Relaxed surfaces of N11Zr12Hg2 (P-3m1)

Miller indices refer to the conventional cell with roughly a = 3.2 Å, c = 36.8 Å. A slab's termination, or an adsorbate's site, needn't be the most stable one. Unless it was free, the lattice is the bulk crystal's, which may come from another functional.

A (0001) slab (2 Hg, 11 N and 12 Zr atoms), relaxed in r2SCAN:
25
Lattice="3.2269 0 0 -1.6135 2.7946 0 0 0 49.2907" pbc="T T F"
Hg 1.613 0.932 7.511
Zr 0 0 9.921
N 0 1.863 11.236
Zr 1.613 0.932 12.516
N 0 0 13.839
Zr 0 1.863 15.251
N 0 0 16.658
Zr 1.613 0.932 17.908
N 0 1.863 19.214
Zr 0 0 20.633
N 0 1.863 22.031
Zr 1.613 0.932 23.293
N 0 0 24.645
Zr 0 1.863 25.997
N 1.613 0.932 27.26
Zr 0 0 28.658
N 1.613 0.932 30.077
Zr 0 1.863 31.383
N 0 0 32.633
Zr 1.613 0.932 34.04
N 0 0 35.452
Zr 0 1.863 36.775
N 1.613 0.932 38.055
Zr 0 0 39.37
Hg 0 1.863 41.779

A (01-13) slab (8 Hg, 44 N and 48 Zr atoms), relaxed in r2SCAN:
100
Lattice="3.2269 0 0 -1.6135 37.6801 0 0 0 29.1718" pbc="T T F"
Zr 0 9.737 7.786
N 1.613 11.24 8.133
N 1.613 8.479 8.752
Zr 0 12.653 8.85
Zr 1.613 33.856 8.963
N 1.613 14.181 9.266
N 0 35.367 9.319
Zr 0 15.559 9.916
N 0 32.59 9.933
Zr 0 7.542 10.004
Hg 1.613 18.139 10.048
Zr 1.613 36.763 10.048
Hg 0 20.858 10.216
Zr 1.613 10.29 10.313
N 1.613 0.624 10.506
N 0 11.87 10.862
N 1.613 6.416 11.083
Zr 1.613 23.322 11.149
Zr 0 2.043 11.212
Zr 1.613 31.63 11.168
N 0 9.091 11.473
Zr 1.613 13.398 11.481
Zr 0 34.389 11.488
N 0 24.758 11.579
N 1.613 3.548 11.713
N 0 14.859 12.044
N 1.613 35.945 12.042
Zr 0 5.157 12.213
N 0 30.497 12.241
Zr 1.613 26.116 12.381
N 1.613 33.165 12.649
Zr 1.613 8.034 12.688
Zr 1.613 16.299 12.684
Zr 0 37.409 12.701
Hg 0 18.813 12.902
N 0 27.644 12.926
Zr 0 10.907 13.008
N 0 1.261 13.177
Hg 1.613 21.246 13.308
Zr 1.613 29.248 13.385
N 1.613 12.486 13.607
N 0 6.97 13.797
Zr 0 23.794 13.75
Zr 1.613 2.744 13.859
Zr 0 32.085 13.857
Zr 0 13.983 14.149
N 1.613 9.755 14.204
Zr 1.613 34.98 14.2
N 0 4.258 14.363
N 1.613 25.325 14.388
N 1.613 15.464 14.784
N 0 36.531 14.809
Zr 1.613 5.809 14.972
Zr 0 26.806 15.022
N 1.613 31.034 14.968
Zr 0 0.365 15.312
Zr 0 8.704 15.314
Zr 0 16.995 15.422
N 0 33.819 15.375
N 1.613 28.303 15.565
Zr 1.613 11.541 15.786
Hg 1.613 19.543 15.864
N 1.613 1.848 15.995
N 0 13.145 16.246
Zr 0 29.882 16.164
Hg 0 21.976 16.27
Zr 0 3.38 16.471
N 1.613 7.624 16.523
Zr 1.613 24.49 16.487
Zr 1.613 32.755 16.484
Zr 1.613 14.673 16.791
N 0 10.292 16.931
Zr 0 35.632 16.959
N 1.613 4.844 17.13
N 0 25.93 17.128
N 1.613 37.241 17.459
N 0 16.031 17.593
Zr 0 6.4 17.683
Zr 1.613 27.391 17.691
N 0 31.698 17.699
Zr 1.613 1.066 17.96
Zr 1.613 9.159 18.004
Zr 1.613 17.467 18.023
N 1.613 34.373 18.089
N 0 28.919 18.309
N 0 2.485 18.666
Zr 1.613 30.499 18.859
Hg 0 19.931 18.956
Zr 1.613 4.026 19.124
Hg 1.613 22.65 19.123
N 0 8.199 19.239
Zr 0 33.247 19.168
Zr 0 25.23 19.255
N 0 5.422 19.852
N 1.613 26.608 19.906
Zr 1.613 6.933 20.209
Zr 0 28.136 20.321
N 1.613 32.31 20.42
N 1.613 29.549 21.038
Zr 0 31.052 21.385

A (01-12) slab (8 Hg, 44 N and 48 Zr atoms), relaxed in r2SCAN:
100
Lattice="3.2269 0 0 0 37.1583 0 0 0 27.9573" pbc="T T F"
Zr 0 9.618 7.675
Zr 0 33.179 8.046
N 1.613 11.099 8.111
N 1.613 34.666 8.489
N 1.613 8.305 8.563
Hg 1.613 20.32 8.566
Zr 0 12.458 8.917
N 1.613 31.86 8.941
Zr 0 36.016 9.3
N 1.613 13.954 9.434
Zr 0 22.674 9.521
N 1.613 0.368 9.847
Zr 0 7.292 9.755
N 1.613 24.032 10.083
Zr 0 30.833 10.12
Zr 1.613 10.018 10.229
Zr 0 15.298 10.154
Hg 1.613 17.82 10.352
Zr 0 1.74 10.638
Zr 1.613 33.564 10.599
N 1.613 6.105 10.764
N 0 11.567 10.876
Zr 0 25.311 10.997
N 1.613 29.645 11.128
N 1.613 3.21 11.228
N 0 35.082 11.244
N 0 8.75 11.311
Hg 0 20.332 11.415
Zr 1.613 13.055 11.6
N 1.613 26.78 11.645
N 0 32.278 11.688
Zr 0 4.784 11.82
Zr 1.613 36.503 11.985
N 0 14.487 12.234
Zr 1.613 22.886 12.162
Zr 0 28.336 12.202
Zr 1.613 7.623 12.465
N 0 0.842 12.557
Zr 1.613 31.13 12.833
N 0 24.345 12.934
Zr 0 10.469 12.953
Zr 1.613 15.885 12.973
Zr 1.613 2.28 13.322
Zr 0 33.993 13.343
N 0 6.492 13.507
Hg 0 18.387 13.54
N 1.613 12.011 13.648
Zr 1.613 25.778 13.675
N 0 3.757 13.918
N 0 30.014 13.882
N 1.613 35.503 14.039
N 1.613 9.246 14.075
Zr 0 13.482 14.282
N 0 27.249 14.309
Hg 1.613 20.873 14.418
N 1.613 32.768 14.451
Zr 1.613 5.267 14.614
Zr 0 36.98 14.635
N 1.613 14.915 15.023
Zr 0 23.375 14.984
Zr 1.613 28.791 15.005
Zr 0 8.13 15.124
N 1.613 1.26 15.4
Zr 0 31.637 15.493
N 1.613 24.773 15.723
Zr 1.613 10.924 15.755
Zr 0 16.374 15.795
Zr 0 2.757 15.972
Zr 1.613 34.476 16.137
N 1.613 6.982 16.27
N 0 12.48 16.312
Zr 0 26.205 16.357
Hg 1.613 18.928 16.542
N 1.613 30.51 16.646
N 1.613 4.178 16.714
N 0 36.05 16.73
N 0 9.615 16.83
Zr 1.613 13.949 16.961
N 1.613 27.693 17.081
N 0 33.155 17.193
Zr 1.613 0.362 17.319
Zr 0 5.696 17.358
Hg 0 21.44 17.605
Zr 0 29.242 17.728
Zr 1.613 8.427 17.837
Zr 1.613 23.962 17.803
N 0 15.228 17.875
N 0 1.734 18.11
Zr 1.613 31.969 18.202
Zr 1.613 16.586 18.436
N 0 25.306 18.523
Zr 1.613 3.244 18.658
N 0 7.4 19.016
Zr 1.613 26.802 19.04
Hg 0 18.94 19.391
N 0 30.955 19.394
N 0 4.595 19.468
N 0 28.161 19.846
Zr 1.613 6.081 19.912
Zr 1.613 29.642 20.283

A (01-11) slab (8 Hg, 44 N and 48 Zr atoms), relaxed in r2SCAN with the first 42 atoms held:
100
Lattice="3.2269 0 0 -1.6135 36.8417 0 0 0 28.3232" pbc="T T F"
N 1.613 10.997 11.948
N 0 23.543 11.928
Zr 1.613 35.636 11.942
N 1.613 8.177 12.162
Hg 0 17.379 12.397
Zr 1.613 30.267 12.35
Zr 1.613 4.218 12.464
N 1.613 0.212 12.768
Zr 0 12.375 12.777
Zr 1.613 24.89 12.759
Hg 1.613 19.887 13.14
Zr 0 33.048 13.073
Zr 0 6.999 13.186
N 0 29.088 13.374
Zr 0 1.63 13.595
N 1.613 13.723 13.609
N 0 26.268 13.589
Zr 1.613 9.724 13.913
Zr 0 22.371 13.885
N 1.613 34.516 13.896
N 1.613 31.705 14.109
N 1.613 5.772 14.214
N 1.613 2.962 14.428
Zr 0 15.107 14.438
Zr 1.613 27.754 14.41
N 0 11.209 14.734
N 1.613 23.755 14.714
Zr 0 35.848 14.729
N 0 8.389 14.949
Zr 0 30.478 15.137
Hg 1.613 17.591 15.183
Zr 0 4.43 15.25
Zr 0 25.102 15.546
N 0 0.424 15.555
Zr 1.613 12.587 15.564
Hg 0 20.099 15.927
Zr 1.613 33.26 15.86
Zr 1.613 7.211 15.973
N 1.613 29.3 16.161
Zr 1.613 1.842 16.381
N 0 13.935 16.396
N 1.613 26.48 16.375
Zr 0 32.691 7.756
N 1.613 34.137 8.324
Zr 0 22.048 8.513
N 1.613 31.295 8.53
Zr 1.614 9.336 8.599
N 1.613 23.397 9.072
N 0 10.786 9.165
Zr 0 35.432 9.25
N 0 7.951 9.374
Zr 0 30.171 9.624
N 0 0.039 9.939
Zr 1.613 12.093 10.078
Zr 0 24.623 10.059
Hg 0 19.588 10.321
Zr 1.614 32.854 10.323
Zr 1.613 6.842 10.483
N 1.614 28.913 10.557
N 0 13.535 10.744
N 1.613 26.041 10.842
Zr 1.613 1.305 10.897
Zr 1.613 22.119 11.082
N 0 34.3 11.095
Zr 0 9.521 11.168
N 0 31.481 11.308
N 0 5.602 11.442
Zr 0 27.542 11.545
Zr 1.613 14.802 11.631
N 0 2.707 11.654
N 0 34.771 16.67
Zr 0 9.937 16.782
Zr 1.613 22.677 16.774
N 0 31.878 16.877
N 0 5.997 17.016
N 0 3.178 17.228
Zr 1.614 15.344 17.223
Zr 0 27.962 17.156
Zr 1.614 36.173 17.425
N 1.614 11.443 17.489
N 0 23.989 17.568
N 1.613 8.565 17.769
Zr 1.614 30.639 17.838
Hg 0.001 17.878 17.949
Zr 1.613 4.623 18.001
Zr 0 12.867 18.27
Zr 1.614 25.399 18.258
N 1.613 0.597 18.384
Zr 0 7.307 18.7
Hg 1.627 20.59 19.047
N 0 29.537 18.952
Zr 0 2.046 19.074
N 1.614 14.105 19.24
N 0 26.706 19.164
Zr 1.613 28.156 19.727
N 1.613 6.182 19.793
Zr 0 15.475 19.843
N 1.614 3.34 20
Zr 0 4.786 20.568
Hg 1.614 17.869 20.767

A (10-10) slab (8 Hg, 44 N and 48 Zr atoms), relaxed in r2SCAN with the first 50 atoms held:
100
Lattice="3.2269 0 0 0 36.7355 0 0 0 28.973" pbc="T T F"
N 1.613 2.616 12.158
N 1.613 5.435 12.158
Zr 1.613 9.397 12.158
N 1.613 13.408 12.158
Hg 1.613 19.59 12.158
Zr 1.613 24.608 12.158
Zr 1.613 30 12.158
Zr 1.613 35.384 12.158
N 0 0 13.089
Zr 0 4.018 13.089
N 0 7.988 13.089
N 0 10.817 13.089
Zr 0 14.726 13.089
Zr 0 22.01 13.089
N 0 25.919 13.089
N 0 28.747 13.089
Zr 0 32.718 13.089
Zr 1.613 1.351 14.021
Zr 1.613 6.736 14.021
Zr 1.613 12.128 14.021
Hg 1.613 17.145 14.021
N 1.613 23.328 14.021
Zr 1.613 27.338 14.021
N 1.613 31.301 14.021
N 1.613 34.12 14.021
N 0 2.616 14.952
N 0 5.435 14.952
Zr 0 9.397 14.952
N 0 13.408 14.952
Hg 0 19.59 14.952
Zr 0 24.608 14.952
Zr 0 30 14.952
Zr 0 35.384 14.952
N 1.613 0 15.884
Zr 1.613 4.018 15.884
N 1.613 7.988 15.884
N 1.613 10.817 15.884
Zr 1.613 14.726 15.884
Zr 1.613 22.01 15.884
N 1.613 25.919 15.884
N 1.613 28.747 15.884
Zr 1.613 32.718 15.884
Zr 0 1.351 16.815
Zr 0 6.736 16.815
Zr 0 12.128 16.815
Hg 0 17.145 16.815
N 0 23.328 16.815
Zr 0 27.338 16.815
N 0 31.301 16.815
N 0 34.12 16.815
Zr 0 22.108 7.699
Zr 0 32.771 7.761
N 1.613 23.399 8.368
N 1.613 31.32 8.428
N 1.613 34.173 8.438
Hg 0 19.481 9.323
Zr 0 24.541 9.448
Zr 0 30.114 9.431
Zr 0 35.394 9.458
Zr 0 9.416 9.612
N 1.613 0.051 10.261
N 1.613 7.975 10.277
N 1.613 10.837 10.303
Zr 1.613 21.946 10.261
N 1.613 25.898 10.332
N 1.613 28.788 10.268
Zr 1.613 32.738 10.333
Hg 0 16.865 10.839
Zr 0 27.34 11.149
N 0 23.313 11.216
N 0 31.291 11.21
N 0 34.122 11.211
Zr 0 1.248 11.313
Zr 0 6.774 11.311
Zr 0 12.077 11.318
Zr 1.613 24.659 17.655
Zr 1.613 29.961 17.662
Zr 1.613 35.487 17.66
N 1.613 2.614 17.762
N 1.613 5.444 17.763
Zr 1.613 9.395 17.824
N 1.613 13.422 17.757
Hg 1.613 19.871 18.134
Zr 0 3.998 18.64
N 0 10.837 18.641
N 0 7.947 18.705
Zr 0 14.789 18.712
N 0 25.899 18.67
N 0 28.76 18.696
N 0 36.685 18.712
Zr 1.613 27.319 19.361
Zr 1.613 1.342 19.515
Zr 1.613 6.621 19.542
Zr 1.613 12.194 19.525
Hg 1.613 17.254 19.65
N 0 2.563 20.535
N 0 5.415 20.545
N 0 13.337 20.605
Zr 1.613 3.964 21.212
Zr 1.613 14.628 21.274

A (10-11) slab (8 Hg, 44 N and 48 Zr atoms), relaxed in r2SCAN with the first 60 atoms held:
100
Lattice="3.2269 0 0 1.6135 36.8417 0 0 0 30.3545" pbc="T T F"
Zr 1.613 29.56 11.938
Zr 1.613 6.222 12.031
Zr 3.227 21.523 12.261
Zr 1.613 34.929 12.347
Zr 1.613 11.598 12.44
N 3.227 2.043 12.647
N 3.227 25.42 12.557
Hg 1.613 16.601 12.821
N 3.227 28.24 12.772
N 3.227 4.854 12.861
Zr 3.227 32.2 13.073
Zr 3.227 8.805 13.162
N 1.613 22.766 13.29
N 3.227 36.206 13.378
N 3.227 12.804 13.466
Zr 1.613 26.765 13.594
Zr 1.613 3.37 13.683
Hg 3.227 18.968 13.935
N 1.613 30.716 13.894
N 1.613 7.329 13.984
N 1.613 33.527 14.108
N 1.613 10.15 14.198
Zr 3.227 23.972 14.316
Zr 3.227 0.641 14.409
Zr 1.613 14.047 14.495
Zr 3.227 29.348 14.725
Zr 3.227 6.01 14.818
Zr 1.613 21.311 15.047
Zr 3.227 34.717 15.133
Zr 3.227 11.386 15.227
N 1.613 25.208 15.344
N 1.613 1.831 15.434
N 1.613 4.642 15.648
Hg 3.227 16.389 15.607
N 1.613 28.028 15.558
Zr 1.613 8.593 15.948
Zr 1.613 31.988 15.86
N 3.227 22.554 16.076
N 1.613 35.994 16.164
N 1.613 12.592 16.253
Zr 3.227 26.553 16.38
Zr 3.227 3.158 16.469
Hg 1.613 18.756 16.722
N 3.227 30.504 16.681
N 3.227 7.117 16.77
N 3.227 33.315 16.895
N 3.227 9.938 16.985
Zr 1.613 23.76 17.102
Zr 1.613 0.429 17.196
Zr 3.227 13.835 17.281
Zr 1.613 29.136 17.511
Zr 1.613 5.798 17.604
Zr 3.227 21.099 17.834
Zr 1.613 34.505 17.92
Zr 1.613 11.174 18.013
N 3.227 24.996 18.13
N 3.227 1.619 18.221
N 3.227 27.816 18.345
N 3.227 4.43 18.434
Hg 1.613 16.177 18.394
Zr 3.227 32.646 7.773
N 1.613 31.151 8.329
N 1.613 33.993 8.536
Zr 3.227 29.837 9.239
Zr 1.613 21.79 9.674
Zr 3.227 35.136 9.657
N 1.613 28.422 9.923
Zr 1.613 32.425 10.323
N 3.227 23.01 10.428
Zr 1.613 9.018 10.611
N 1.613 36.472 10.562
Zr 3.227 27.089 10.869
N 3.227 7.522 11.143
Hg 1.613 19.122 11.121
N 3.227 30.925 11.092
N 3.227 33.74 11.311
N 3.227 10.404 11.386
Zr 1.613 24.18 11.509
Zr 1.613 0.744 11.696
Zr 3.227 8.368 18.816
N 1.613 22.338 18.837
Zr 1.613 26.338 19.035
N 3.227 35.689 18.999
N 3.227 12.395 19.051
Zr 1.613 2.918 19.21
N 1.613 6.859 19.584
N 1.613 9.747 19.738
Zr 3.227 0.199 19.878
Hg 3.227 18.759 19.888
Zr 3.227 23.728 19.863
Zr 1.613 13.683 20.11
Zr 3.227 5.467 20.305
N 1.613 24.87 20.53
Zr 3.227 11.033 20.72
N 1.613 1.345 20.987
N 1.613 4.186 21.214
Hg 3.227 16.066 21.243
Zr 3.227 2.69 21.77
N 1.613 12.089 21.884
Zr 3.227 13.325 22.651
